Relaxed point defects in La2CuInS5 (Pnma)

Each is one defect in a periodic cell, named by the atoms that it adds and removes. Nearby atoms may have rearranged, and its site needn't be the most stable one. Unless it was free, the lattice is the bulk crystal's, which may come from another functional.

S in place of one La atom (Cu12In12La23S61, charge -2, atomic moments summing to 0.8 μB), loosely relaxed in r2SCAN:
108
Lattice="11.6047 0 0 0 11.8881 0 0 0 16.9151" pbc="T T T"
Cu 1.149 2.935 0.06
S 7.049 5.132 0.552
S 7.094 8.886 0.63
S 7.069 0.909 0.674
S 9.414 3.494 0.796
S 10.375 10.642 1.163
S 10.984 2.298 1.393
S 10.438 6.947 1.388
La 4.27 4.991 1.548
La 4.153 0.953 1.634
La 4.216 8.906 1.589
S 2.178 10.819 1.944
S 2.299 3.066 2.003
S 2.107 6.914 1.971
In 8.076 10.879 2.338
In 8.03 6.939 2.36
In 8.035 2.9 2.816
La 0.297 4.806 3.052
La 0.28 9.023 3.066
S 5.614 2.995 3.339
S 5.655 6.924 3.343
S 5.665 10.862 3.304
S 8.785 8.901 3.876
S 8.7 0.864 3.996
S 8.83 5.004 3.964
S 3.215 0.97 4.677
S 3.024 4.961 4.668
S 3.051 8.884 4.669
S 11.478 6.91 5.174
S 11.458 3.021 5.258
S 11.462 10.82 5.262
La 6.044 0.942 5.507
La 6.033 4.949 5.512
La 6.053 8.921 5.478
In 2.261 2.902 6.036
In 2.263 10.927 6.034
In 2.242 6.924 6.157
S 7.924 2.96 6.545
S 7.922 6.931 6.556
S 7.931 10.857 6.574
La 10.097 0.963 6.793
La 10.066 4.943 6.908
La 10.068 8.9 6.9
S 4.612 2.968 7.278
S 4.631 6.924 7.276
S 4.607 10.878 7.287
S 1.352 0.981 7.832
S 1.338 4.955 7.88
S 1.341 8.881 7.868
Cu 4.801 0.985 8.481
Cu 6.787 2.964 8.502
Cu 4.796 4.945 8.475
Cu 6.799 6.931 8.51
Cu 4.804 8.909 8.472
Cu 6.781 10.893 8.509
S 10.317 2.942 9.104
S 10.313 6.92 9.126
S 10.33 10.892 9.11
S 6.993 0.983 9.708
S 6.996 4.939 9.708
S 6.988 8.91 9.71
La 1.604 2.954 10.013
La 1.601 6.917 10.04
La 1.614 10.88 10.011
S 3.71 8.897 10.447
S 3.707 0.985 10.456
S 3.715 4.93 10.455
In 9.387 0.982 10.778
In 9.377 4.932 10.801
In 9.373 8.93 10.784
La 5.607 2.953 11.502
La 5.593 6.926 11.485
La 5.599 10.89 11.484
S 0.186 0.976 11.75
S 0.179 4.922 11.747
S 0.175 8.917 11.739
S 8.63 2.95 12.293
S 8.606 6.941 12.251
S 8.63 10.902 12.289
S 2.811 2.955 13.119
S 2.785 6.906 13.078
S 2.819 10.872 13.052
S 6.006 0.978 13.648
S 5.972 4.935 13.633
S 5.962 8.931 13.612
La 11.412 2.948 13.907
La 11.394 6.936 13.861
La 11.411 10.887 13.897
In 3.613 0.939 14.575
In 3.562 4.941 14.589
In 3.551 8.907 14.567
S 9.485 4.994 14.803
S 9.501 8.903 14.897
S 9.548 0.994 14.995
La 7.364 6.966 15.295
La 7.41 10.896 15.406
La 7.401 2.964 15.458
S 1.283 0.943 15.677
S 1.17 8.881 15.666
S 1.135 4.903 15.754
S 4.44 6.959 16.212
S 4.515 10.856 16.242
S 4.528 2.972 16.267
Cu 10.47 5.36 16.762
Cu 10.705 0.578 16.88
Cu 1.042 6.931 16.888
Cu 10.531 8.715 16.891
Cu 1.116 10.829 16.885

S in place of one La atom (Cu12In12La23S61, charge -4, atomic moments summing to 0.8 μB), loosely relaxed in r2SCAN:
108
Lattice="11.6047 0 0 0 11.8881 0 0 0 16.9151" pbc="T T T"
Cu 1.038 10.86 0.022
Cu 10.3 1.283 0.312
Cu 1.038 2.536 0.35
S 9.36 3.36 0.547
S 7.002 5.236 0.506
S 7.027 0.846 0.627
S 7.082 8.896 0.6
S 10.378 10.819 1.096
S 10.435 6.974 1.265
La 4.332 5.045 1.544
La 4.188 0.997 1.635
La 4.207 8.914 1.579
S 2.193 10.821 1.947
S 2.467 3.137 1.988
S 2.114 6.933 1.976
S 11.307 1.974 2.18
In 8.066 6.922 2.283
In 8.097 10.861 2.295
In 8.332 2.849 2.735
La 0.279 4.7 2.945
La 0.219 9.041 2.972
S 5.8 2.999 3.272
S 5.7 6.946 3.34
S 5.676 10.85 3.296
S 8.801 8.886 3.842
S 8.889 5.004 3.912
S 8.648 0.807 4.052
S 3.224 0.992 4.67
S 3.064 4.968 4.681
S 3.072 8.889 4.671
S 11.496 6.912 5.157
S 11.472 10.817 5.249
S 11.487 3.038 5.323
La 6.07 4.934 5.445
La 6.059 0.961 5.468
La 6.066 8.911 5.462
In 2.293 2.922 6.042
In 2.275 10.935 6.009
In 2.247 6.929 6.136
S 7.947 2.968 6.549
S 7.94 6.92 6.543
S 7.94 10.843 6.582
La 10.11 0.965 6.784
La 10.095 4.95 6.906
La 10.097 8.886 6.873
S 4.65 6.921 7.25
S 4.64 2.966 7.256
S 4.617 10.884 7.267
S 1.359 0.968 7.85
S 1.347 4.96 7.904
S 1.344 8.872 7.882
Cu 4.813 4.944 8.436
Cu 4.803 8.906 8.439
Cu 4.809 0.985 8.464
Cu 6.796 2.967 8.499
Cu 6.802 6.929 8.497
Cu 6.773 10.894 8.507
S 10.313 2.937 9.123
S 10.311 6.917 9.127
S 10.327 10.889 9.109
S 6.986 0.984 9.705
S 6.995 4.938 9.703
S 6.977 8.911 9.7
La 1.583 2.956 10.036
La 1.594 10.863 10.033
La 1.583 6.908 10.06
S 3.697 0.986 10.434
S 3.714 4.921 10.42
S 3.704 8.891 10.42
In 9.379 0.986 10.788
In 9.364 4.923 10.821
In 9.361 8.93 10.776
La 5.591 2.957 11.5
La 5.571 6.918 11.465
La 5.579 10.888 11.476
S 0.167 0.975 11.77
S 0.156 4.907 11.767
S 0.148 8.905 11.756
S 8.571 6.947 12.22
S 8.6 2.94 12.297
S 8.608 10.906 12.28
S 2.787 10.877 13.027
S 2.786 2.961 13.088
S 2.762 6.894 13.053
S 5.966 0.971 13.629
S 5.927 4.944 13.604
S 5.93 8.926 13.577
La 11.401 6.911 13.913
La 11.4 10.876 13.933
La 11.399 2.94 13.993
In 3.57 0.957 14.584
In 3.51 4.927 14.609
In 3.511 8.915 14.556
S 9.465 5.02 14.764
S 9.481 8.884 14.866
S 9.559 0.944 15.042
La 7.344 6.965 15.25
La 7.389 10.891 15.384
La 7.382 2.995 15.455
S 1.273 0.922 15.696
S 1.15 8.885 15.681
S 1.124 4.862 15.795
S 4.546 2.984 16.233
S 4.403 6.991 16.163
S 4.483 10.849 16.211
Cu 10.523 5.226 16.774
Cu 1.04 6.918 16.897
Cu 10.502 8.885 16.875

S in place of one Cu atom (Cu11In12La24S61, charge +1), loosely relaxed in r2SCAN:
108
Lattice="11.6047 0 0 0 11.8881 0 0 0 16.9151" pbc="T T T"
Cu 10.616 0.988 0.037
Cu 10.61 4.949 0.041
Cu 10.626 8.914 0.047
S 7.113 0.981 0.637
S 7.116 4.931 0.645
S 7.109 8.914 0.638
S 10.42 2.965 1.232
S 10.444 6.93 1.226
S 10.432 10.894 1.23
La 4.219 0.975 1.543
La 4.207 4.927 1.527
La 4.2 8.901 1.522
S 2.112 6.911 1.945
S 2.108 2.941 1.969
S 2.117 10.904 1.962
In 8.062 6.928 2.327
In 8.055 10.882 2.34
In 8.042 2.951 2.355
La 0.206 0.968 3.019
La 0.219 4.943 3.009
La 0.235 8.913 3.031
S 5.631 6.907 3.227
S 5.63 2.937 3.301
S 5.634 10.88 3.262
S 8.777 0.967 3.849
S 8.782 4.944 3.838
S 8.807 8.902 3.825
S 2.982 4.928 4.63
S 2.961 8.879 4.566
S 3.014 0.996 4.715
S 11.346 2.959 5.149
S 11.422 6.919 5.173
S 11.459 10.897 5.197
La 5.986 0.891 5.448
La 6.03 4.976 5.377
La 6.025 8.86 5.38
In 2.078 2.977 6.072
In 2.224 6.929 6.079
In 2.283 10.839 6.11
S 7.758 2.935 6.499
S 7.893 6.92 6.501
S 7.893 10.865 6.505
La 9.958 0.968 6.897
La 9.957 4.943 6.877
La 10.015 8.91 6.89
S 4.593 6.908 7.175
S 4.659 10.633 7.168
S 4.29 3.319 7.382
S 1.198 1.023 7.843
S 1.194 4.994 7.839
S 1.299 8.906 7.813
S 4.51 1.441 8.153
Cu 6.846 6.933 8.5
Cu 4.82 8.784 8.459
Cu 6.775 10.868 8.479
Cu 4.818 5.16 8.572
Cu 7.638 2.915 8.738
S 10.128 3.002 9.088
S 10.262 6.938 9.131
S 10.284 10.859 9.118
S 6.985 4.943 9.687
S 6.997 8.895 9.702
S 7.125 0.914 9.767
La 1.447 3.044 9.993
La 1.589 6.942 10.04
La 1.531 10.889 9.976
S 3.787 1.132 10.129
S 3.699 8.94 10.408
S 3.667 4.952 10.48
In 9.37 8.886 10.802
In 9.34 0.9 10.949
In 9.343 5.014 10.881
La 5.693 3.001 11.476
La 5.561 6.939 11.487
La 5.66 10.878 11.475
S 0.157 0.997 11.721
S 0.173 8.919 11.746
S 0.149 4.963 11.765
S 8.638 2.989 12.343
S 8.596 6.954 12.347
S 8.637 10.811 12.389
S 2.824 2.935 13.003
S 2.852 10.974 12.956
S 2.797 6.951 13.073
S 5.984 0.991 13.603
S 5.967 4.951 13.629
S 5.969 8.913 13.627
La 11.397 2.967 13.916
La 11.387 6.942 13.92
La 11.395 10.892 13.912
In 3.568 1.005 14.543
In 3.552 4.943 14.527
In 3.561 8.949 14.517
S 9.518 0.985 14.971
S 9.518 4.952 14.979
S 9.521 8.904 14.999
La 7.404 2.968 15.346
La 7.405 10.892 15.349
La 7.394 6.924 15.36
S 1.204 0.989 15.684
S 1.208 4.944 15.682
S 1.22 8.934 15.679
S 4.494 2.954 16.237
S 4.488 10.896 16.219
S 4.499 6.919 16.253
Cu 1.023 2.973 16.898
Cu 1.039 6.939 16.877
Cu 1.027 10.904 16.895

S in place of one In atom (Cu12In11La24S61, charge +1), loosely relaxed in r2SCAN:
108
Lattice="11.6047 0 0 0 11.8881 0 0 0 16.9151" pbc="T T T"
S 7.122 0.991 0.646
S 7.175 4.974 0.684
S 7.176 8.893 0.687
S 10.458 2.968 1.178
S 10.453 6.934 1.189
S 10.456 10.902 1.179
La 4.238 0.986 1.491
La 4.273 4.947 1.668
La 4.27 8.925 1.665
S 2.119 2.961 1.919
S 2.125 6.934 1.916
S 2.117 10.907 1.919
In 8.083 2.987 2.367
In 8.098 6.937 2.368
In 8.084 10.881 2.367
La 0.251 0.989 2.995
La 0.245 4.954 2.983
La 0.246 8.917 2.983
S 5.682 2.959 3.309
S 5.703 6.939 3.347
S 5.684 10.909 3.31
S 8.844 0.99 3.822
S 8.859 4.952 3.85
S 8.86 8.916 3.851
S 3.024 0.991 4.587
S 3.029 4.959 4.604
S 3.03 8.907 4.604
S 11.47 2.976 5.147
S 11.475 6.936 5.148
S 11.469 10.893 5.149
La 6.01 0.988 5.446
La 6.023 4.951 5.486
La 6.023 8.92 5.489
In 2.27 2.971 6.053
In 2.263 6.934 6.088
In 2.271 10.897 6.052
S 7.9 2.97 6.499
S 7.904 6.934 6.526
S 7.9 10.897 6.499
La 10.015 0.99 6.841
La 10.033 4.953 6.853
La 10.032 8.915 6.852
S 4.591 2.981 7.258
S 4.578 6.935 7.307
S 4.591 10.888 7.259
S 1.288 0.99 7.753
S 1.311 4.964 7.793
S 1.31 8.906 7.791
Cu 4.776 0.99 8.425
Cu 6.802 2.98 8.48
Cu 4.738 4.942 8.514
Cu 6.787 6.935 8.498
Cu 4.738 8.927 8.514
Cu 6.801 10.89 8.479
S 10.27 2.976 9.067
S 10.298 6.934 9.106
S 10.269 10.889 9.066
S 6.978 0.99 9.658
S 6.956 4.955 9.69
S 6.957 8.914 9.689
La 1.542 2.951 9.906
La 1.54 10.915 9.905
La 1.583 6.933 10.001
S 3.666 0.989 10.388
S 3.64 4.896 10.513
S 3.638 8.974 10.513
In 9.337 0.992 10.77
In 9.351 4.96 10.784
In 9.354 8.91 10.784
La 5.602 2.939 11.466
La 5.548 6.935 11.495
La 5.604 10.927 11.468
S 0.129 0.989 11.692
S 0.191 4.923 11.734
S 0.194 8.943 11.728
S 8.591 2.976 12.27
S 8.608 6.936 12.286
S 8.592 10.896 12.27
S 2.814 2.704 13.183
S 2.841 6.935 13.169
S 2.817 11.165 13.19
S 5.893 0.99 13.624
S 5.925 4.941 13.63
S 5.931 8.927 13.633
La 11.274 2.966 13.849
La 11.276 10.895 13.847
La 11.389 6.939 13.861
S 3.276 0.994 14.304
In 3.628 5.018 14.781
In 3.633 8.853 14.78
S 9.448 0.99 14.938
S 9.482 4.949 14.933
S 9.48 8.922 14.937
La 7.309 2.979 15.376
La 7.413 6.934 15.356
La 7.313 10.893 15.379
S 1.124 0.991 15.588
S 1.177 4.935 15.629
S 1.18 8.936 15.631
S 4.521 3.109 16.354
S 4.565 6.933 16.362
S 4.527 10.759 16.354
Cu 1.054 2.928 16.827
Cu 1.046 10.943 16.827
Cu 10.549 0.99 16.899
Cu 10.596 4.953 16.898
Cu 0.993 6.935 16.863
Cu 10.595 8.916 16.901

La in place of one S atom (Cu12In12La25S59, charge +1), loosely relaxed in r2SCAN:
108
Lattice="11.6047 0 0 0 11.8881 0 0 0 16.9151" pbc="T T T"
Cu 10.581 5.046 0.03
Cu 10.591 8.907 0.029
Cu 1.058 2.915 0.105
S 7.135 1 0.548
S 7.037 4.945 0.632
S 7.08 8.952 0.636
La 4.302 1.031 1.164
S 10.373 3.045 1.163
S 10.413 10.92 1.154
S 10.416 6.97 1.258
La 4.209 8.875 1.532
La 4.152 4.95 1.628
S 2.102 10.984 1.882
S 2.078 6.944 1.969
S 2.128 2.804 2.125
In 8.056 10.885 2.246
In 7.952 3.051 2.297
In 8.042 6.945 2.329
La 11.498 1.073 2.951
La 0.211 8.947 3.032
La 0.213 4.958 3.053
S 5.533 2.883 3.316
S 5.659 6.955 3.255
S 5.616 10.993 3.252
S 8.711 1.02 3.734
S 8.771 4.97 3.797
S 8.793 8.962 3.796
La 3.102 11.604 4.373
S 3.041 5.002 4.572
S 3.062 8.871 4.563
S 11.574 11.024 5.095
S 11.386 3.012 5.163
S 11.477 6.983 5.176
La 6.055 4.983 5.437
La 6.109 8.946 5.417
La 6.359 1.096 5.56
In 2.452 2.698 5.679
In 2.27 6.84 6.154
S 8.077 3.048 6.531
S 7.959 6.947 6.472
S 8.084 10.929 6.475
La 10.02 8.913 6.931
In 2.017 10.74 6.899
La 10.154 1.032 7.004
La 10.137 4.995 6.977
S 4.797 11.03 7.107
S 4.748 3.061 7.239
S 4.655 7.024 7.19
S 1.371 4.998 7.862
S 1.159 8.742 8.037
S 1.194 0.942 8.153
Cu 4.799 1.084 8.413
Cu 6.833 2.984 8.432
Cu 4.797 5.06 8.405
Cu 6.861 6.923 8.443
Cu 4.81 9.016 8.392
Cu 6.87 10.915 8.403
S 10.319 3.01 9.188
S 10.267 6.946 9.182
S 10.274 10.848 9.198
S 7.052 0.993 9.644
S 6.993 8.928 9.619
S 7.029 4.964 9.661
La 1.589 2.997 10.068
La 1.566 6.885 10.16
La 1.52 10.891 10.303
S 3.728 0.99 10.4
S 3.734 4.965 10.399
S 3.698 8.932 10.362
In 9.314 8.92 10.837
In 9.339 0.997 10.864
In 9.33 4.981 10.851
La 5.607 2.986 11.415
La 5.6 6.945 11.416
La 5.598 10.899 11.399
S 0.115 1.02 11.847
S 0.121 4.947 11.82
S 0.094 8.883 11.85
S 8.562 2.989 12.329
S 8.549 6.96 12.334
S 8.554 10.896 12.341
S 2.746 3.012 13.042
S 2.745 6.944 13.073
S 2.736 10.867 13.079
S 5.917 0.995 13.591
S 5.926 4.979 13.592
S 5.922 8.908 13.586
La 11.33 10.891 13.949
La 11.366 2.989 13.963
La 11.35 6.925 13.965
In 3.493 1.007 14.419
In 3.523 4.984 14.528
In 3.538 8.884 14.552
S 9.476 1.003 14.936
S 9.469 4.977 14.983
S 9.467 8.909 14.988
La 7.368 3 15.264
La 7.346 6.942 15.308
La 7.36 10.894 15.262
S 1.214 1 15.717
S 1.184 8.909 15.716
S 1.207 4.912 15.782
S 4.463 3.055 16.189
S 4.482 10.836 16.186
S 4.476 6.931 16.271
Cu 10.54 1.053 16.907
Cu 1.008 6.93 16.907
Cu 0.957 10.899 16.855

La in place of one S atom (Cu12In12La25S59, charge +3), loosely relaxed in r2SCAN:
108
Lattice="11.6047 0 0 0 11.8881 0 0 0 16.9151" pbc="T T T"
Cu 10.578 5.029 0.014
Cu 1.029 6.931 0.019
Cu 10.573 8.849 0.002
Cu 1.083 2.887 0.143
S 7.148 0.979 0.558
S 7.052 4.937 0.641
S 7.07 8.943 0.641
La 4.295 1.011 1.148
S 10.375 3.016 1.127
S 10.399 10.879 1.109
S 10.409 6.942 1.253
La 4.197 8.879 1.52
La 4.159 4.924 1.568
S 2.114 10.997 1.943
S 2.096 6.921 2.003
S 2.148 2.75 2.179
In 8.034 10.876 2.224
In 7.952 3.029 2.283
In 8.04 6.927 2.33
La 11.48 1.021 2.869
La 0.219 4.939 3.013
La 0.202 8.936 3.009
S 5.635 6.923 3.243
S 5.518 2.86 3.301
S 5.548 11.015 3.269
S 8.734 1.006 3.736
S 8.802 4.933 3.808
S 8.77 8.96 3.786
La 3.037 11.807 4.436
S 3.056 8.984 4.546
S 2.986 4.962 4.643
S 11.592 11.015 5.074
S 11.534 2.944 5.186
S 11.475 6.967 5.166
La 6.047 4.962 5.387
La 6.082 8.928 5.381
La 6.397 1.032 5.504
In 2.284 6.967 6.079
In 2.162 3.294 6.417
S 7.935 6.943 6.44
S 8.022 3.029 6.514
S 8.092 10.9 6.472
In 2.059 10.567 6.825
La 10.039 5.002 6.933
La 10.011 8.898 6.904
La 10.164 1.013 6.976
S 4.632 2.938 7.106
S 4.8 11.001 7.061
S 4.634 6.971 7.17
S 1.368 1.125 7.88
S 1.268 5.079 7.925
S 1.137 8.68 8.04
Cu 4.832 1.028 8.412
Cu 6.855 2.97 8.443
Cu 4.842 4.964 8.391
Cu 6.867 6.94 8.421
Cu 4.835 8.968 8.359
Cu 6.876 10.906 8.398
S 10.36 10.909 9.122
S 10.313 3.004 9.153
S 10.265 6.922 9.165
S 7.015 0.991 9.622
S 6.971 4.956 9.608
S 7.01 8.931 9.596
La 1.565 2.997 10.163
La 1.588 6.902 10.255
S 3.711 8.939 10.33
La 1.561 10.906 10.264
S 3.715 0.989 10.382
S 3.714 4.949 10.367
In 9.345 1.007 10.826
In 9.325 4.964 10.83
In 9.33 8.897 10.829
La 5.595 2.983 11.43
La 5.604 6.939 11.408
La 5.606 10.897 11.402
S 0.125 1.01 11.83
S 0.107 4.948 11.842
S 0.105 8.903 11.833
S 8.558 2.985 12.296
S 8.541 6.932 12.295
S 8.575 10.896 12.276
S 2.753 3.008 13.047
S 2.754 6.939 13.076
S 2.737 10.858 13.055
S 5.925 0.987 13.587
S 5.927 4.975 13.584
S 5.93 8.901 13.57
La 11.387 2.983 13.988
La 11.371 6.926 13.986
La 11.355 10.888 13.954
In 3.5 0.988 14.407
In 3.531 4.98 14.54
In 3.546 8.887 14.542
S 9.476 0.995 14.895
S 9.475 4.974 14.963
S 9.47 8.898 14.953
La 7.375 2.991 15.263
La 7.347 6.935 15.301
La 7.367 10.883 15.252
S 1.238 0.99 15.733
S 1.204 8.907 15.745
S 1.224 4.899 15.822
S 4.475 3.044 16.178
S 4.481 10.824 16.171
S 4.479 6.923 16.266
Cu 10.543 1.011 16.858
Cu 0.988 10.901 16.879

La in place of one S atom (Cu12In12La25S59, charge +5), loosely relaxed in r2SCAN:
108
Lattice="11.6047 0 0 0 11.8881 0 0 0 16.9151" pbc="T T T"
Cu 10.594 5.056 0.015
Cu 10.604 8.882 0.016
Cu 1.073 6.937 0.056
Cu 1.12 2.884 0.162
S 7.173 0.996 0.584
S 7.064 4.962 0.663
S 7.105 8.972 0.65
La 4.322 1.067 1.066
S 10.392 3.042 1.121
S 10.431 10.907 1.117
S 10.421 6.966 1.261
La 4.242 8.912 1.416
La 4.168 4.959 1.556
S 2.133 11.015 1.975
S 2.131 7.004 2.057
S 2.17 2.753 2.21
In 8.059 10.884 2.223
In 7.968 3.048 2.279
In 8.043 6.945 2.337
La 11.473 1.071 2.835
La 0.229 4.978 3.021
La 0.18 8.938 3.02
S 5.611 6.982 3.25
S 5.53 2.872 3.291
S 5.52 11.032 3.276
S 8.76 0.999 3.764
S 8.796 4.944 3.815
S 8.781 8.987 3.812
La 3.072 11.828 4.373
S 2.975 4.995 4.623
S 2.934 9.078 4.794
S 11.551 2.926 5.185
S 11.46 6.985 5.196
S 0.136 11.03 5.166
La 6.027 4.977 5.367
La 6.059 8.934 5.383
La 6.407 1.086 5.466
In 2.22 6.873 6.189
In 2.186 3.302 6.359
S 7.905 6.941 6.433
S 8.016 3.033 6.502
S 7.979 10.906 6.482
La 10.035 4.984 6.94
La 9.941 8.894 6.946
In 2.047 10.488 6.921
La 10.141 1.002 6.991
S 4.583 11.033 7.039
S 4.621 2.928 7.087
S 4.602 6.973 7.161
S 1.424 0.964 7.791
S 1.257 5.012 7.937
S 1.071 8.675 8.086
Cu 4.83 1.004 8.414
Cu 6.865 2.97 8.433
Cu 4.844 4.968 8.381
Cu 6.872 6.931 8.426
Cu 4.845 8.914 8.405
Cu 6.825 10.906 8.414
S 10.347 2.942 9.126
S 10.329 10.905 9.13
S 10.255 6.907 9.162
S 6.975 0.992 9.608
S 6.976 4.95 9.596
S 6.979 8.934 9.581
La 1.582 2.947 10.173
La 1.594 6.886 10.285
S 3.688 8.939 10.346
La 1.535 10.89 10.313
S 3.702 0.975 10.386
S 3.715 4.93 10.357
In 9.339 0.999 10.824
In 9.324 4.97 10.849
In 9.323 8.908 10.849
La 5.595 2.977 11.432
La 5.602 6.938 11.416
La 5.595 10.896 11.424
S 0.117 1.004 11.838
S 0.111 4.927 11.835
S 0.098 8.89 11.853
S 8.555 2.98 12.271
S 8.534 6.944 12.293
S 8.56 10.903 12.277
S 2.747 3.018 13.033
S 2.755 6.931 13.082
S 2.739 10.856 13.055
S 5.923 0.997 13.592
S 5.94 4.977 13.58
S 5.938 8.908 13.58
La 11.411 2.984 14.001
La 11.391 6.923 14.011
La 11.369 10.89 13.974
In 3.491 0.999 14.362
In 3.539 4.979 14.525
In 3.551 8.889 14.524
S 9.491 1.005 14.889
S 9.49 4.977 14.966
S 9.491 8.906 14.969
La 7.388 10.901 15.246
La 7.393 2.999 15.259
La 7.365 6.946 15.299
S 1.278 0.991 15.763
S 1.239 8.91 15.774
S 1.261 4.907 15.872
S 4.5 3.089 16.162
S 4.496 10.852 16.154
S 4.497 6.937 16.258
Cu 10.533 1.036 16.856
Cu 1.029 10.901 16.902

La in place of one S atom (Cu12In12La25S59, charge -1), relaxed in r2SCAN:
108
Lattice="11.6047 0 0 0 11.8881 0 0 0 16.9151" pbc="T T T"
Cu 0.659 3.3 0.082
Cu 10.397 5.031 0.065
Cu 10.418 8.854 0.071
Cu 0.664 10.618 0.091
S 7.157 0.989 0.681
S 7.122 4.963 0.675
S 7.126 8.896 0.685
S 10.331 2.939 1.208
S 10.326 10.926 1.227
S 10.402 6.938 1.271
La 4.259 4.95 1.627
La 4.26 8.906 1.628
S 2.077 2.942 1.9
S 2.085 6.932 1.929
S 2.097 10.949 1.902
La 4.568 0.95 1.976
In 8.054 2.987 2.396
In 8.037 6.915 2.384
In 8.067 10.822 2.419
La 0.143 0.992 2.998
La 0.218 4.963 3.044
La 0.227 8.905 3.042
S 5.662 6.929 3.341
S 5.705 3.061 3.408
S 5.719 10.783 3.425
S 8.807 0.971 3.862
S 8.852 4.958 3.876
S 8.857 8.858 3.896
S 3.05 0.986 4.63
S 2.997 4.938 4.597
S 2.995 8.925 4.594
S 11.478 2.962 5.166
S 11.472 6.933 5.183
S 11.477 10.905 5.166
La 6.104 0.981 5.494
La 6.09 4.966 5.482
La 6.096 8.883 5.489
In 2.282 2.971 6.111
In 2.279 6.933 6.084
In 2.281 10.894 6.11
S 7.96 2.968 6.536
S 7.965 6.923 6.543
S 7.964 10.889 6.539
La 10.062 0.989 6.906
La 10.061 4.941 6.906
La 10.06 8.919 6.907
S 4.639 2.969 7.244
S 4.642 6.929 7.195
S 4.639 10.893 7.243
S 1.346 0.989 7.795
S 1.337 4.958 7.791
S 1.334 8.907 7.792
Cu 4.834 0.987 8.442
Cu 4.833 4.965 8.395
Cu 4.834 8.893 8.389
Cu 6.839 2.972 8.494
Cu 6.83 6.935 8.495
Cu 6.834 10.899 8.493
S 10.32 2.967 9.115
S 10.306 6.934 9.095
S 10.321 10.906 9.116
S 6.997 0.992 9.688
S 6.996 4.956 9.682
S 6.999 8.915 9.679
La 1.593 3.008 10.008
La 1.587 6.94 10.019
La 1.594 10.865 10.008
S 3.725 5.015 10.335
S 3.729 8.863 10.332
S 3.693 0.992 10.404
In 9.366 0.992 10.814
In 9.339 4.96 10.805
In 9.342 8.913 10.802
La 5.567 2.987 11.463
La 5.56 6.94 11.477
La 5.571 10.89 11.465
S 0.115 4.978 11.723
S 0.117 8.899 11.724
S 0.186 0.993 11.752
S 8.606 2.971 12.296
S 8.575 6.941 12.295
S 8.611 10.902 12.295
S 2.751 3.266 12.785
S 2.752 10.61 12.781
S 2.792 6.946 13.092
S 5.867 0.993 13.591
S 5.963 4.951 13.64
S 5.953 8.929 13.646
In 3.195 0.989 13.78
La 11.335 2.989 13.86
La 11.334 6.947 13.857
La 11.343 10.903 13.869
In 3.573 4.985 14.597
In 3.568 8.905 14.611
S 9.457 4.955 14.948
S 9.506 0.996 14.973
S 9.463 8.932 14.957
La 7.333 2.955 15.36
La 7.366 6.945 15.368
La 7.331 10.925 15.368
S 1.177 4.974 15.633
S 1.173 8.915 15.652
S 4.479 3.05 16.338
S 4.493 6.941 16.292
S 4.481 10.856 16.355
La 2.43 1.023 16.653
Cu 10.981 0.996 16.743
Cu 0.968 6.936 16.865

La in place of one S atom (Cu12In12La25S59, charge +2, atomic moments summing to 0.7 μB), loosely relaxed in r2SCAN:
108
Lattice="11.6047 0 0 0 11.8881 0 0 0 16.9151" pbc="T T T"
Cu 10.588 5.049 0.03
Cu 1.018 6.934 0.01
Cu 10.595 8.91 0.032
Cu 1.056 2.93 0.093
S 7.146 1.003 0.562
S 7.049 4.958 0.638
S 7.101 8.962 0.643
La 4.305 1.053 1.141
S 10.379 3.048 1.167
S 10.432 10.925 1.166
S 10.416 6.972 1.26
La 4.232 8.886 1.479
La 4.161 4.967 1.61
S 2.108 10.982 1.891
S 2.095 6.973 1.987
S 2.134 2.828 2.104
In 7.965 3.053 2.299
In 8.04 6.946 2.334
In 8.074 10.89 2.253
La 11.519 1.095 2.949
La 0.197 8.932 3.031
La 0.213 4.974 3.055
S 5.544 2.897 3.303
S 5.643 6.975 3.255
S 5.619 10.99 3.253
S 8.729 1.014 3.757
S 8.773 4.971 3.804
S 8.801 8.97 3.813
La 3.115 11.524 4.366
S 3.039 4.996 4.568
S 3.005 8.856 4.686
S 0.038 11.011 5.134
S 11.428 3.011 5.175
S 11.473 6.983 5.191
La 6.052 4.992 5.434
La 6.096 8.924 5.414
La 6.342 1.129 5.544
In 2.507 2.65 5.554
In 2.244 6.764 6.212
S 8.066 3.046 6.527
S 7.946 6.948 6.473
S 8.019 10.93 6.475
La 9.988 8.906 6.938
In 2.011 10.658 6.945
La 10.146 1.032 6.994
La 10.127 4.994 6.976
S 4.682 11.031 7.099
S 4.716 3.06 7.222
S 4.644 7.019 7.195
S 1.333 5.009 7.908
S 1.266 0.922 8.06
S 1.12 8.717 8.066
Cu 4.805 1.081 8.415
Cu 6.815 2.984 8.421
Cu 4.799 5.054 8.404
Cu 6.854 6.92 8.447
Cu 4.822 9.012 8.399
Cu 6.843 10.92 8.408
S 10.333 2.982 9.163
S 10.25 6.952 9.185
S 10.269 10.866 9.173
S 7.023 0.995 9.639
S 6.98 8.934 9.61
S 7.033 4.958 9.654
La 1.602 2.992 10.049
La 1.565 6.881 10.196
La 1.512 10.893 10.311
S 3.72 0.99 10.4
S 3.734 4.963 10.398
S 3.691 8.935 10.36
In 9.338 0.996 10.843
In 9.313 8.922 10.837
In 9.323 4.985 10.864
La 5.605 2.991 11.418
La 5.603 6.943 11.417
La 5.592 10.899 11.412
S 0.117 1.026 11.836
S 0.114 4.938 11.816
S 0.09 8.887 11.856
S 8.564 2.981 12.315
S 8.547 6.965 12.336
S 8.554 10.904 12.328
S 2.747 3.017 13.03
S 2.749 6.945 13.071
S 2.739 10.87 13.074
S 5.917 1.001 13.592
S 5.931 4.979 13.59
S 5.922 8.911 13.586
La 11.379 2.995 13.963
La 11.36 6.928 13.973
La 11.34 10.894 13.951
In 3.488 1.014 14.399
In 3.525 4.983 14.516
In 3.537 8.889 14.541
S 9.484 1.007 14.939
S 9.474 4.978 14.982
S 9.476 8.915 14.99
La 7.374 3.003 15.266
La 7.35 6.948 15.304
La 7.366 10.898 15.259
S 1.229 1.003 15.728
S 1.196 8.911 15.725
S 1.217 4.926 15.787
S 4.474 3.069 16.181
S 4.488 10.85 16.181
S 4.481 6.936 16.265
Cu 10.545 1.055 16.911
Cu 0.968 10.901 16.858
